Relaxed crystal structures

CsFeTe2 (C2/m), relaxed in r2SCAN+rVV10:
{"group": "C2/m", "cell": {"a": 13.792, "b": 6.008, "c": 7.882, "beta": 117.04}, "sites": [["Cs", "4i", 0.1689, 0, 0.6238], ["Fe", "4g", 0, 0.2492, 0], ["Te", "4i", 0.1678, 0, 0.1089], ["Te", "4i", 0.4842, 0, 0.7266]]}

CsZnFeTe3 (Ama2), relaxed in r2SCAN+rVV10:
{"group": "Ama2", "cell": {"a": 6.046, "b": 12.65, "c": 10.622}, "sites": [["Cs", "4b", 0.25, 0.1532, 0.5], ["Fe", "4a", 0, 0.5, 0.3647], ["Zn", "4a", 0, 0.5, 0.6691], ["Te", "4b", 0.25, 0.6211, 0.501], ["Te", "4b", 0.25, 0.3832, 0.2345], ["Te", "4b", 0.25, 0.3636, 0.7769]]}

CsAgFe2Te4 (P2), relaxed in r2SCAN+rVV10:
{"group": "P2", "cell": {"a": 6.199, "b": 6.022, "c": 8.485, "beta": 113.98}, "sites": [["Cs", "1b", 0, 0.25, 0.5], ["Ag", "1c", 0.5, 0.0106, 0], ["Fe", "1a", 0, 0.0088, 0], ["Fe", "1a", 0, 0.5089, 0], ["Te", "2e", 0.3349, 0.2649, 0.2011], ["Te", "2e", 0.8846, 0.7528, 0.1983]]}

CsZnFeTe3 (Pmm2), relaxed in r2SCAN+rVV10:
{"group": "Pmm2", "cell": {"a": 4.277, "b": 4.313, "c": 10.685}, "sites": [["Cs", "1a", 0, 0, 0], ["Te", "1d", 0.5, 0.5, 0.235], ["Fe", "1c", 0.5, 0, 0.3622], ["Te", "1a", 0, 0, 0.501], ["Zn", "1b", 0, 0.5, 0.6532], ["Te", "1d", 0.5, 0.5, 0.7873]]}

LiAgFe2Te4 (I-42m), relaxed in r2SCAN+rVV10:
{"group": "I-42m", "cell": {"a": 6.031, "c": 12.603}, "sites": [["Ag", "2a", 0, 0, 0], ["Li", "2b", 0, 0, 0.5], ["Fe", "4d", 0, 0.5, 0.25], ["Te", "8i", 0.2536, 0.2536, 0.1359]]}

CsAgFe2Te4 (P2), relaxed in r2SCAN+rVV10:
{"group": "P2", "cell": {"a": 5.938, "b": 5.939, "c": 8.414, "beta": 108.41}, "sites": [["Cs", "1b", 0, 0.25, 0.5], ["Ag", "1a", 0, 0.0281, 0], ["Fe", "1c", 0.5, 0.0272, 0], ["Fe", "1a", 0, 0.5289, 0], ["Te", "2e", 0.3584, 0.3016, 0.1916], ["Te", "2e", 0.8117, 0.755, 0.1911]]}

KAgFe2Te4 (P2), relaxed in r2SCAN+rVV10:
{"group": "P2", "cell": {"a": 6.098, "b": 5.998, "c": 7.908, "beta": 114.97}, "sites": [["K", "1b", 0, 0.25, 0.5], ["Ag", "1c", 0.5, 0.0062, 0], ["Fe", "1a", 0, 0.0119, 0], ["Fe", "1a", 0, 0.5118, 0], ["Te", "2e", 0.3463, 0.2693, 0.2178], ["Te", "2e", 0.8964, 0.7545, 0.2197]]}

LiAgFe2Te4 (P222), relaxed in r2SCAN+rVV10:
{"group": "P222", "cell": {"a": 6.183, "b": 6.019, "c": 6.079}, "sites": [["Fe", "1a", 0, 0, 0], ["Fe", "1c", 0, 0.5, 0], ["Ag", "1b", 0.5, 0, 0], ["Li", "1h", 0.5, 0.5, 0.5], ["Te", "4u", 0.2171, 0.2497, 0.2588]]}

KFe2AuTe4 (P2), relaxed in r2SCAN+rVV10:
{"group": "P2", "cell": {"a": 5.905, "b": 6.012, "c": 7.925, "beta": 113.87}, "sites": [["K", "1b", 0, 0.25, 0.5], ["Au", "1c", 0.5, 0.0153, 0], ["Fe", "1a", 0, 0.02, 0], ["Fe", "1a", 0, 0.521, 0], ["Te", "2e", 0.35, 0.2805, 0.2172], ["Te", "2e", 0.8898, 0.7606, 0.2195]]}

KAgFe2Te4 (P2), relaxed in r2SCAN+rVV10:
{"group": "P2", "cell": {"a": 5.993, "b": 6.103, "c": 7.705, "beta": 111.15}, "sites": [["K", "1b", 0, 0.25, 0.5], ["Ag", "1a", 0, 0.4857, 0], ["Fe", "1a", 0, -0.0166, 0], ["Fe", "1c", 0.5, -0.0179, 0], ["Te", "2e", 0.3588, 0.2112, 0.2167], ["Te", "2e", 0.844, 0.7591, 0.2188]]}
